Relaxed structures from a DFT study of Rh(CH3C(CH2)CH3)(PF3)2 adsorbed on Al/Rh-terminated RhAl(110)

They can include metastable forms and reference structures, such as a clean host or a free molecule. Learned potentials proposed many of the starting structures, and made any amorphous part.

A slab (Al56C4F6H8P2Rh57), relaxed in rev-vdW-DF2 with the first 56 atoms held:
133
Lattice="14.6469 0 0 -4.8823 12.0831 0 0 0 25" pbc="T T F"
Al 3.662 0 6
Al 10.985 0 6
Rh 1.221 0.863 6
Rh 8.544 0.863 6
Al 6.103 1.726 6
Al 13.426 1.726 6
Rh 3.662 2.589 6
Rh 10.985 2.589 6
Al 1.221 3.452 6
Al 8.544 3.452 6
Rh -1.221 4.315 6
Rh 6.103 4.315 6
Al 3.662 5.178 6
Al 10.985 5.178 6
Rh 1.221 6.042 6
Rh 8.544 6.042 6
Al -1.221 6.905 6
Al 6.103 6.905 6
Rh 3.662 7.768 6
Rh 10.985 7.768 6
Al 1.221 8.631 6
Al 8.544 8.631 6
Rh -1.221 9.494 6
Rh 6.103 9.494 6
Al -3.662 10.357 6
Al 3.662 10.357 6
Rh 1.221 11.22 6
Rh 8.544 11.22 6
Al 0 0 8.114
Al 7.323 0 8.114
Rh 4.882 0.863 8.114
Rh 12.206 0.863 8.114
Al 2.441 1.726 8.114
Al 9.765 1.726 8.114
Rh 0 2.589 8.114
Rh 7.323 2.589 8.114
Al 4.882 3.452 8.114
Al 12.206 3.452 8.114
Rh 2.441 4.315 8.114
Rh 9.765 4.315 8.114
Al 0 5.178 8.114
Al 7.323 5.178 8.114
Rh -2.441 6.042 8.114
Rh 4.882 6.042 8.114
Al 2.441 6.905 8.114
Al 9.765 6.905 8.114
Rh 0 7.768 8.114
Rh 7.323 7.768 8.114
Al -2.441 8.631 8.114
Al 4.882 8.631 8.114
Rh 2.441 9.494 8.114
Rh 9.765 9.494 8.114
Al 0 10.357 8.114
Al 7.323 10.357 8.114
Rh -2.441 11.22 8.114
Rh 4.882 11.22 8.114
Al 3.662 0 10.237
Al 10.988 0.006 10.237
Rh 1.221 0.86 10.181
Rh 8.549 0.858 10.185
Al 6.103 1.726 10.236
Al 13.428 1.728 10.233
Rh 3.661 2.59 10.18
Rh 10.986 2.592 10.179
Al 1.214 3.445 10.234
Al 8.542 3.455 10.238
Rh -1.223 4.315 10.177
Rh 6.098 4.324 10.189
Al 10.981 5.18 10.236
Rh 1.22 6.041 10.188
Rh 8.542 6.044 10.181
Al -1.228 6.901 10.235
Rh 3.659 7.766 10.185
Rh 10.984 7.769 10.182
Al 8.55 8.632 10.235
Rh -1.218 9.491 10.179
Rh 6.101 9.5 10.185
Al -3.659 10.356 10.236
Rh 1.227 11.212 10.187
Rh 8.547 11.221 10.175
Al 3.668 5.181 10.258
Al 6.102 6.901 10.255
Al 1.226 8.634 10.257
Al 3.656 10.356 10.261
Rh 4.879 0.866 12.24
Rh 12.217 0.874 12.236
Rh -0.009 2.577 12.243
Rh 7.326 2.587 12.241
Rh 2.423 4.276 12.236
Rh 9.762 4.323 12.243
Rh 12.192 6.035 12.242
Rh -0.037 7.763 12.239
Rh 7.355 7.776 12.244
Rh 9.774 9.501 12.243
Rh -2.439 11.214 12.242
Rh 4.902 6.031 12.293
Al 4.944 8.674 12.349
Rh 2.431 9.504 12.296
Rh 4.896 11.251 12.263
Al 0.008 0 12.426
Al 7.311 0.002 12.404
Al 2.432 1.703 12.424
Al 9.771 1.758 12.398
Al 4.892 3.446 12.393
Al 12.202 3.455 12.426
Al -0.035 5.151 12.406
Al 7.328 5.176 12.418
Al 2.358 6.834 12.391
Al 9.772 6.908 12.431
Al -2.458 8.628 12.422
Al -0.006 10.366 12.393
Al 7.36 10.373 12.387
Rh 3.615 7.733 14.216
H 5.286 11.377 14.628
H 6.179 9.211 15.23
F 3.895 4.615 15.346
F 0.634 8.456 15.371
P 4.412 6.113 15.466
P 2.181 8.8 15.493
F 5.967 5.805 15.588
F 2.033 10.382 15.589
C 5.037 11.658 15.674
H 4.016 12.073 15.684
H 10.604 0.392 15.963
C 5.742 9.335 16.224
C 5.164 10.489 16.603
H 5.865 8.509 16.927
F 4.155 6.245 17.029
F 2.286 8.555 17.058
C 4.63 10.698 17.989
H 3.56 10.961 17.959
H 5.145 11.542 18.476
H 4.752 9.804 18.614

A slab (Al56C4F6H8P2Rh57), relaxed in rev-vdW-DF2 with the first 56 atoms held:
133
Lattice="14.6469 0 0 -4.8823 12.0831 0 0 0 25" pbc="T T F"
Al 3.662 0 6
Al 10.985 0 6
Rh 1.221 0.863 6
Rh 8.544 0.863 6
Al 6.103 1.726 6
Al 13.426 1.726 6
Rh 3.662 2.589 6
Rh 10.985 2.589 6
Al 1.221 3.452 6
Al 8.544 3.452 6
Rh -1.221 4.315 6
Rh 6.103 4.315 6
Al 3.662 5.178 6
Al 10.985 5.178 6
Rh 1.221 6.042 6
Rh 8.544 6.042 6
Al -1.221 6.905 6
Al 6.103 6.905 6
Rh 3.662 7.768 6
Rh 10.985 7.768 6
Al 1.221 8.631 6
Al 8.544 8.631 6
Rh -1.221 9.494 6
Rh 6.103 9.494 6
Al -3.662 10.357 6
Al 3.662 10.357 6
Rh 1.221 11.22 6
Rh 8.544 11.22 6
Al 0 0 8.114
Al 7.323 0 8.114
Rh 4.882 0.863 8.114
Rh 12.206 0.863 8.114
Al 2.441 1.726 8.114
Al 9.765 1.726 8.114
Rh 0 2.589 8.114
Rh 7.323 2.589 8.114
Al 4.882 3.452 8.114
Al 12.206 3.452 8.114
Rh 2.441 4.315 8.114
Rh 9.765 4.315 8.114
Al 0 5.178 8.114
Al 7.323 5.178 8.114
Rh -2.441 6.042 8.114
Rh 4.882 6.042 8.114
Al 2.441 6.905 8.114
Al 9.765 6.905 8.114
Rh 0 7.768 8.114
Rh 7.323 7.768 8.114
Al -2.441 8.631 8.114
Al 4.882 8.631 8.114
Rh 2.441 9.494 8.114
Rh 9.765 9.494 8.114
Al 0 10.357 8.114
Al 7.323 10.357 8.114
Rh -2.441 11.22 8.114
Rh 4.882 11.22 8.114
Al 10.987 -0.001 10.235
Rh 1.227 0.855 10.185
Rh 8.547 0.864 10.175
Al 6.105 1.73 10.238
Al 13.426 1.727 10.236
Rh 3.666 2.585 10.185
Rh 10.985 2.588 10.181
Al 1.223 3.452 10.236
Al 8.544 3.453 10.233
Rh -1.222 4.317 10.18
Rh 6.103 4.316 10.179
Al 3.661 5.18 10.238
Al 10.98 5.173 10.237
Rh 8.542 6.041 10.177
Rh 1.215 6.053 10.19
Al 6.098 6.905 10.236
Rh 3.659 7.77 10.181
Rh 10.989 7.771 10.197
Al 8.538 8.627 10.237
Rh -1.224 9.491 10.184
Rh 6.102 9.494 10.182
Al 3.666 10.357 10.236
Rh 1.215 11.222 10.187
Rh 8.547 11.216 10.18
Al 3.658 0 10.256
Al -1.215 6.908 10.256
Al 1.219 8.628 10.252
Al -3.655 10.36 10.255
Rh 12.206 0.858 12.241
Rh -0.003 2.595 12.239
Rh 7.333 2.597 12.238
Rh 2.447 4.313 12.241
Rh 9.753 4.302 12.243
Rh 4.88 6.045 12.243
Rh 12.194 6.008 12.237
Rh 7.306 7.759 12.242
Rh 2.464 9.5 12.241
Rh 9.735 9.494 12.239
Rh 4.89 11.227 12.243
Rh 4.893 0.886 12.257
Rh 0.021 7.752 12.292
Rh -2.452 11.242 12.293
Al -0.006 0.02 12.385
Al 7.352 0.015 12.373
Al 2.432 1.732 12.41
Al 9.77 1.725 12.428
Al 12.197 3.431 12.42
Al 4.891 3.474 12.411
Al 0.016 5.168 12.386
Al 7.316 5.176 12.428
Al 2.45 6.903 12.422
Al 9.736 6.879 12.388
Al -2.483 8.588 12.409
Al 4.883 8.632 12.43
Al 0.026 10.377 12.356
Al 7.305 10.355 12.413
Rh -1.286 9.458 14.331
H 5.2 0.758 14.657
H 1.374 10.647 14.866
F 10.148 9.774 15.05
F -1.675 6.3 15.26
P -0.818 7.628 15.437
P -3.015 10.239 15.421
F 0.62 6.948 15.525
F -3.346 11.783 15.649
C 4.796 0.744 15.688
H 3.744 1.065 15.653
C 0.787 10.482 15.771
H 5.344 1.505 16.273
H 1.025 9.584 16.344
C 0.062 11.484 16.334
F -1.011 7.738 17.017
F -3.129 9.831 16.957
C -0.501 11.361 17.719
H -1.524 11.761 17.785
H -0.498 10.325 18.081
H 0.113 11.97 18.405

A slab (Al56C4F6H8P2Rh57), relaxed in rev-vdW-DF2 with the first 56 atoms held:
133
Lattice="14.6469 0 0 -4.8823 12.0831 0 0 0 25" pbc="T T F"
Al 3.662 0 6
Al 10.985 0 6
Rh 1.221 0.863 6
Rh 8.544 0.863 6
Al 6.103 1.726 6
Al 13.426 1.726 6
Rh 3.662 2.589 6
Rh 10.985 2.589 6
Al 1.221 3.452 6
Al 8.544 3.452 6
Rh -1.221 4.315 6
Rh 6.103 4.315 6
Al 3.662 5.178 6
Al 10.985 5.178 6
Rh 1.221 6.042 6
Rh 8.544 6.042 6
Al -1.221 6.905 6
Al 6.103 6.905 6
Rh 3.662 7.768 6
Rh 10.985 7.768 6
Al 1.221 8.631 6
Al 8.544 8.631 6
Rh -1.221 9.494 6
Rh 6.103 9.494 6
Al -3.662 10.357 6
Al 3.662 10.357 6
Rh 1.221 11.22 6
Rh 8.544 11.22 6
Al 0 0 8.114
Al 7.323 0 8.114
Rh 4.882 0.863 8.114
Rh 12.206 0.863 8.114
Al 2.441 1.726 8.114
Al 9.765 1.726 8.114
Rh 0 2.589 8.114
Rh 7.323 2.589 8.114
Al 4.882 3.452 8.114
Al 12.206 3.452 8.114
Rh 2.441 4.315 8.114
Rh 9.765 4.315 8.114
Al 0 5.178 8.114
Al 7.323 5.178 8.114
Rh -2.441 6.042 8.114
Rh 4.882 6.042 8.114
Al 2.441 6.905 8.114
Al 9.765 6.905 8.114
Rh 0 7.768 8.114
Rh 7.323 7.768 8.114
Al -2.441 8.631 8.114
Al 4.882 8.631 8.114
Rh 2.441 9.494 8.114
Rh 9.765 9.494 8.114
Al 0 10.357 8.114
Al 7.323 10.357 8.114
Rh -2.441 11.22 8.114
Rh 4.882 11.22 8.114
Al 3.661 0.001 10.236
Al 10.987 0.004 10.238
Rh 1.22 0.862 10.181
Rh 8.548 0.858 10.185
Al 6.105 1.726 10.236
Al 13.427 1.727 10.233
Rh 3.66 2.591 10.18
Rh 10.986 2.59 10.179
Al 1.215 3.447 10.236
Al 8.543 3.454 10.238
Rh -1.223 4.315 10.177
Rh 6.097 4.326 10.19
Al 10.981 5.178 10.236
Rh 1.225 6.045 10.197
Rh 8.542 6.044 10.181
Al -1.226 6.901 10.237
Rh 3.658 7.765 10.184
Rh 10.985 7.768 10.182
Al 8.549 8.63 10.236
Rh -1.218 9.49 10.18
Rh 6.097 9.496 10.187
Al -3.659 10.356 10.235
Rh 1.228 11.212 10.185
Rh 8.547 11.221 10.175
Al 3.667 5.182 10.256
Al 6.102 6.902 10.252
Al 1.227 8.634 10.255
Al 3.657 10.357 10.256
Rh 4.879 0.868 12.239
Rh 12.216 0.871 12.238
Rh -0.012 2.575 12.243
Rh 7.329 2.587 12.241
Rh 2.429 4.282 12.237
Rh 9.762 4.319 12.243
Rh 12.189 6.032 12.242
Rh -0.03 7.768 12.239
Rh 7.347 7.774 12.241
Rh 9.773 9.501 12.243
Rh -2.441 11.215 12.241
Rh 4.904 6.026 12.293
Rh 2.43 9.516 12.293
Rh 4.893 11.243 12.257
Al 0.006 -0.001 12.428
Al 7.314 0.006 12.41
Al 2.432 1.704 12.421
Al 9.773 1.748 12.411
Al 4.898 3.442 12.387
Al 12.199 3.45 12.428
Al -0.029 5.153 12.388
Al 7.332 5.177 12.422
Al 2.398 6.861 12.41
Al 9.765 6.906 12.43
Al -2.459 8.629 12.413
Al 4.909 8.652 12.355
Al -0.006 10.377 12.385
Al 7.353 10.372 12.374
Rh 3.597 7.732 14.327
H 5.204 11.129 14.657
H 6.256 8.934 14.874
F 0.389 8.053 15.058
F 3.228 4.577 15.267
P 4.078 5.908 15.439
P 1.874 8.517 15.424
F 5.519 5.236 15.526
F 1.546 10.062 15.65
C 4.8 11.12 15.689
H 3.747 11.438 15.652
C 5.674 8.776 15.784
C 4.951 9.781 16.343
H 5.347 11.886 16.267
H 5.908 7.879 16.36
F 3.887 6.023 17.019
F 1.766 8.111 16.961
C 4.387 9.665 17.728
H 3.362 10.059 17.789
H 4.396 8.632 18.097
H 4.996 10.283 18.411

A slab (Al56C4F6H8P2Rh57), relaxed in rev-vdW-DF2 with the first 56 atoms held:
133
Lattice="14.6469 0 0 -4.8823 12.0831 0 0 0 25" pbc="T T F"
Al 3.662 0 6
Al 10.985 0 6
Rh 1.221 0.863 6
Rh 8.544 0.863 6
Al 6.103 1.726 6
Al 13.426 1.726 6
Rh 3.662 2.589 6
Rh 10.985 2.589 6
Al 1.221 3.452 6
Al 8.544 3.452 6
Rh -1.221 4.315 6
Rh 6.103 4.315 6
Al 3.662 5.178 6
Al 10.985 5.178 6
Rh 1.221 6.042 6
Rh 8.544 6.042 6
Al -1.221 6.905 6
Al 6.103 6.905 6
Rh 3.662 7.768 6
Rh 10.985 7.768 6
Al 1.221 8.631 6
Al 8.544 8.631 6
Rh -1.221 9.494 6
Rh 6.103 9.494 6
Al -3.662 10.357 6
Al 3.662 10.357 6
Rh 1.221 11.22 6
Rh 8.544 11.22 6
Al 0 0 8.114
Al 7.323 0 8.114
Rh 4.882 0.863 8.114
Rh 12.206 0.863 8.114
Al 2.441 1.726 8.114
Al 9.765 1.726 8.114
Rh 0 2.589 8.114
Rh 7.323 2.589 8.114
Al 4.882 3.452 8.114
Al 12.206 3.452 8.114
Rh 2.441 4.315 8.114
Rh 9.765 4.315 8.114
Al 0 5.178 8.114
Al 7.323 5.178 8.114
Rh -2.441 6.042 8.114
Rh 4.882 6.042 8.114
Al 2.441 6.905 8.114
Al 9.765 6.905 8.114
Rh 0 7.768 8.114
Rh 7.323 7.768 8.114
Al -2.441 8.631 8.114
Al 4.882 8.631 8.114
Rh 2.441 9.494 8.114
Rh 9.765 9.494 8.114
Al 0 10.357 8.114
Al 7.323 10.357 8.114
Rh -2.441 11.22 8.114
Rh 4.882 11.22 8.114
Al 3.667 0.007 10.233
Al 10.983 0.001 10.233
Rh 1.224 0.864 10.174
Rh 8.544 0.861 10.18
Al 6.102 1.725 10.233
Al 13.428 1.727 10.233
Rh 3.662 2.591 10.18
Rh 10.982 2.592 10.183
Al 8.539 3.447 10.236
Al 1.223 3.455 10.235
Rh -1.227 4.326 10.185
Rh 6.101 4.314 10.176
Al 3.659 5.179 10.236
Rh 1.217 6.048 10.182
Rh 8.55 6.044 10.199
Al 6.096 6.899 10.234
Rh 3.662 7.768 10.18
Rh 10.976 7.779 10.204
Al 1.226 8.633 10.236
Rh -1.223 9.491 10.191
Rh 6.103 9.488 10.175
Al 3.662 10.356 10.233
Rh 1.223 11.22 10.175
Rh 8.563 11.194 10.2
Al 10.986 5.184 10.252
Al -1.224 6.905 10.25
Al 8.548 8.628 10.261
Al -3.66 10.355 10.259
Rh 4.89 0.874 12.241
Rh 12.208 0.857 12.235
Rh 0.01 2.594 12.237
Rh 7.312 2.575 12.238
Rh 2.443 4.32 12.241
Rh 9.758 4.282 12.241
Rh 4.872 6.034 12.244
Rh 0.029 7.766 12.243
Rh 7.289 7.763 12.246
Rh 2.451 9.503 12.24
Rh 4.873 11.217 12.24
Rh -2.426 11.254 12.238
Rh -2.424 6.015 12.276
Rh 9.77 9.498 12.338
Al 7.279 10.366 12.348
Al 0.011 0.039 12.368
Al 7.323 0.001 12.434
Al 2.458 1.747 12.43
Al 9.758 1.699 12.417
Al 12.225 3.432 12.382
Al 4.876 3.451 12.434
Al 0.01 5.169 12.405
Al 7.291 5.155 12.384
Al 2.458 6.904 12.42
Al 9.722 6.877 12.421
Al 4.863 8.624 12.423
Al -2.389 8.66 12.386
Al 0.024 10.385 12.386
H 9.094 9.874 14.299
Rh 11.082 7.706 14.438
H 7.814 7.814 14.761
F 9.84 4.575 14.991
C 9.87 9.543 15.023
F -0.243 7.771 15.11
P 10.936 5.697 15.327
H -4.074 10.327 15.313
F 12.195 4.727 15.396
P -1.697 8.308 15.498
C 8.148 7.872 15.813
F -1.295 9.829 15.762
C 9.483 8.565 15.95
H 8.155 6.853 16.227
H 7.39 8.444 16.38
F 10.66 5.67 16.897
F -1.612 7.841 17.02
C 9.979 8.683 17.372
H -3.738 9.261 17.445
H 10.127 7.709 17.852
H 9.207 9.219 17.952

A slab (Al56C4F6H8P2Rh57), relaxed in rev-vdW-DF2 with the first 56 atoms held:
133
Lattice="14.6469 0 0 -4.8823 12.0831 0 0 0 25" pbc="T T F"
Al 3.662 0 6
Al 10.985 0 6
Rh 1.221 0.863 6
Rh 8.544 0.863 6
Al 6.103 1.726 6
Al 13.426 1.726 6
Rh 3.662 2.589 6
Rh 10.985 2.589 6
Al 1.221 3.452 6
Al 8.544 3.452 6
Rh -1.221 4.315 6
Rh 6.103 4.315 6
Al 3.662 5.178 6
Al 10.985 5.178 6
Rh 1.221 6.042 6
Rh 8.544 6.042 6
Al -1.221 6.905 6
Al 6.103 6.905 6
Rh 3.662 7.768 6
Rh 10.985 7.768 6
Al 1.221 8.631 6
Al 8.544 8.631 6
Rh -1.221 9.494 6
Rh 6.103 9.494 6
Al -3.662 10.357 6
Al 3.662 10.357 6
Rh 1.221 11.22 6
Rh 8.544 11.22 6
Al 0 0 8.114
Al 7.323 0 8.114
Rh 4.882 0.863 8.114
Rh 12.206 0.863 8.114
Al 2.441 1.726 8.114
Al 9.765 1.726 8.114
Rh 0 2.589 8.114
Rh 7.323 2.589 8.114
Al 4.882 3.452 8.114
Al 12.206 3.452 8.114
Rh 2.441 4.315 8.114
Rh 9.765 4.315 8.114
Al 0 5.178 8.114
Al 7.323 5.178 8.114
Rh -2.441 6.042 8.114
Rh 4.882 6.042 8.114
Al 2.441 6.905 8.114
Al 9.765 6.905 8.114
Rh 0 7.768 8.114
Rh 7.323 7.768 8.114
Al -2.441 8.631 8.114
Al 4.882 8.631 8.114
Rh 2.441 9.494 8.114
Rh 9.765 9.494 8.114
Al 0 10.357 8.114
Al 7.323 10.357 8.114
Rh -2.441 11.22 8.114
Rh 4.882 11.22 8.114
Al 10.981 0.001 10.236
Rh 1.224 0.866 10.184
Rh 8.545 0.863 10.182
Al 6.108 1.73 10.238
Rh 3.658 2.586 10.197
Rh 10.987 2.587 10.181
Al 8.549 3.452 10.236
Rh -1.215 4.304 10.189
Rh 6.105 4.316 10.177
Al 3.667 5.184 10.237
Al 10.986 5.177 10.238
Rh 1.222 6.04 10.18
Rh 8.544 6.041 10.179
Al -1.223 6.905 10.236
Al 6.103 6.904 10.233
Rh 3.662 7.769 10.181
Rh 10.981 7.772 10.185
Al 1.221 8.63 10.236
Al 8.542 8.627 10.238
Rh -1.228 9.502 10.186
Rh 6.099 9.493 10.175
Al 3.659 10.358 10.235
Rh 1.218 11.224 10.18
Rh 8.55 11.219 10.187
Al 13.427 1.729 10.252
Al 1.215 3.449 10.255
Al -3.658 10.357 10.256
Al -1.227 12.08 10.255
Rh 4.911 0.863 12.239
Rh 12.182 0.857 12.24
Rh 7.341 2.599 12.242
Rh 2.452 4.349 12.237
Rh 9.767 4.312 12.243
Rh 12.2 6.044 12.241
Rh 4.894 6.055 12.243
Rh 0.003 7.763 12.239
Rh 7.313 7.76 12.238
Rh 2.441 9.499 12.241
Rh 4.874 11.213 12.243
Rh -0.021 2.606 12.292
Rh 9.754 9.472 12.257
Rh -2.43 11.198 12.293
Al 7.342 0.002 12.413
Al 9.764 1.725 12.43
Al 2.481 1.768 12.41
Al 4.911 3.478 12.387
Al 12.197 3.454 12.422
Al -0.016 5.189 12.386
Al 7.331 5.181 12.428
Al 2.45 6.927 12.42
Al 9.756 6.884 12.412
Al -2.433 8.625 12.411
Al 4.877 8.632 12.428
Al 0.006 10.336 12.385
Al 7.295 10.342 12.373
Al 9.74 12.064 12.357
Rh 1.282 0.901 14.337
H 9.449 9.623 14.659
H 8.381 11.816 14.846
F 4.502 0.582 15.038
F 1.703 4.061 15.254
P 3.018 0.123 15.42
P 0.832 2.743 15.434
F -0.599 3.437 15.518
H -3.748 9.323 15.666
C 9.848 9.649 15.692
F -1.536 10.663 15.654
C 8.972 11.995 15.746
H 13.609 0.813 16.312
H 9.293 8.901 16.284
C 9.702 11.002 16.32
F 3.142 0.541 16.952
F 1.023 2.635 17.014
C -4.388 11.14 17.706
H -3.371 10.729 17.786
H 0.499 0.098 18.053
H 9.632 10.548 18.395

A slab (Al56C4F6H8P2Rh57), relaxed in rev-vdW-DF2 with the first 56 atoms held:
133
Lattice="14.6469 0 0 -4.8823 12.0831 0 0 0 25" pbc="T T F"
Al 3.662 0 6
Al 10.985 0 6
Rh 1.221 0.863 6
Rh 8.544 0.863 6
Al 6.103 1.726 6
Al 13.426 1.726 6
Rh 3.662 2.589 6
Rh 10.985 2.589 6
Al 1.221 3.452 6
Al 8.544 3.452 6
Rh -1.221 4.315 6
Rh 6.103 4.315 6
Al 3.662 5.178 6
Al 10.985 5.178 6
Rh 1.221 6.042 6
Rh 8.544 6.042 6
Al -1.221 6.905 6
Al 6.103 6.905 6
Rh 3.662 7.768 6
Rh 10.985 7.768 6
Al 1.221 8.631 6
Al 8.544 8.631 6
Rh -1.221 9.494 6
Rh 6.103 9.494 6
Al -3.662 10.357 6
Al 3.662 10.357 6
Rh 1.221 11.22 6
Rh 8.544 11.22 6
Al 0 0 8.114
Al 7.323 0 8.114
Rh 4.882 0.863 8.114
Rh 12.206 0.863 8.114
Al 2.441 1.726 8.114
Al 9.765 1.726 8.114
Rh 0 2.589 8.114
Rh 7.323 2.589 8.114
Al 4.882 3.452 8.114
Al 12.206 3.452 8.114
Rh 2.441 4.315 8.114
Rh 9.765 4.315 8.114
Al 0 5.178 8.114
Al 7.323 5.178 8.114
Rh -2.441 6.042 8.114
Rh 4.882 6.042 8.114
Al 2.441 6.905 8.114
Al 9.765 6.905 8.114
Rh 0 7.768 8.114
Rh 7.323 7.768 8.114
Al -2.441 8.631 8.114
Al 4.882 8.631 8.114
Rh 2.441 9.494 8.114
Rh 9.765 9.494 8.114
Al 0 10.357 8.114
Al 7.323 10.357 8.114
Rh -2.441 11.22 8.114
Rh 4.882 11.22 8.114
Al 10.987 -0.001 10.236
Rh 1.228 0.854 10.186
Rh 8.548 0.864 10.175
Al 6.105 1.73 10.238
Al 13.426 1.727 10.235
Rh 3.666 2.584 10.185
Rh 10.985 2.588 10.181
Al 1.224 3.452 10.235
Al 8.544 3.452 10.234
Rh -1.222 4.317 10.18
Rh 6.103 4.316 10.18
Al 3.661 5.18 10.238
Al 10.98 5.173 10.237
Rh 8.541 6.041 10.178
Rh 1.215 6.053 10.19
Al 6.098 6.904 10.236
Rh 3.659 7.77 10.181
Rh 10.99 7.772 10.199
Al 8.539 8.627 10.238
Rh -1.224 9.492 10.184
Rh 6.102 9.493 10.182
Al 3.666 10.357 10.236
Rh 1.215 11.221 10.187
Rh 8.547 11.215 10.181
Al 3.658 0 10.255
Al -1.216 6.908 10.255
Al 1.219 8.629 10.252
Al -3.655 10.36 10.255
Rh 12.206 0.858 12.241
Rh -0.003 2.594 12.238
Rh 7.333 2.597 12.24
Rh 2.447 4.313 12.241
Rh 9.753 4.302 12.243
Rh 4.88 6.044 12.243
Rh 12.195 6.008 12.238
Rh 7.306 7.758 12.242
Rh 2.464 9.499 12.24
Rh 9.737 9.495 12.24
Rh 4.89 11.226 12.243
Rh 4.894 0.885 12.255
Rh 0.02 7.75 12.292
Rh -2.451 11.244 12.291
Al -0.006 0.021 12.384
Al 7.352 0.016 12.371
Al 2.434 1.733 12.413
Al 9.77 1.725 12.428
Al 12.198 3.43 12.419
Al 4.89 3.471 12.415
Al 0.016 5.167 12.386
Al 7.315 5.176 12.429
Al 2.45 6.903 12.422
Al 9.737 6.88 12.385
Al -2.475 8.594 12.412
Al 4.882 8.631 12.43
Al 0.021 10.374 12.36
Al 7.305 10.355 12.413
Rh -1.278 9.453 14.354
H 5.204 0.685 14.669
H 1.399 10.576 14.82
F 10.134 9.764 15.01
F -1.802 6.299 15.237
P -0.882 7.583 15.422
P -3.032 10.215 15.417
F 0.523 6.835 15.497
C 4.79 0.632 15.694
H 3.742 0.963 15.663
C 0.789 10.367 15.701
F -3.363 11.755 15.668
H 5.34 1.36 16.316
H 1.046 9.464 16.258
C 0.043 11.345 16.287
F -3.18 9.775 16.941
F -1.06 7.683 17.006
C -0.508 11.18 17.675
H -1.51 11.618 17.78
H -0.538 10.131 17.992
H 0.147 11.732 18.372
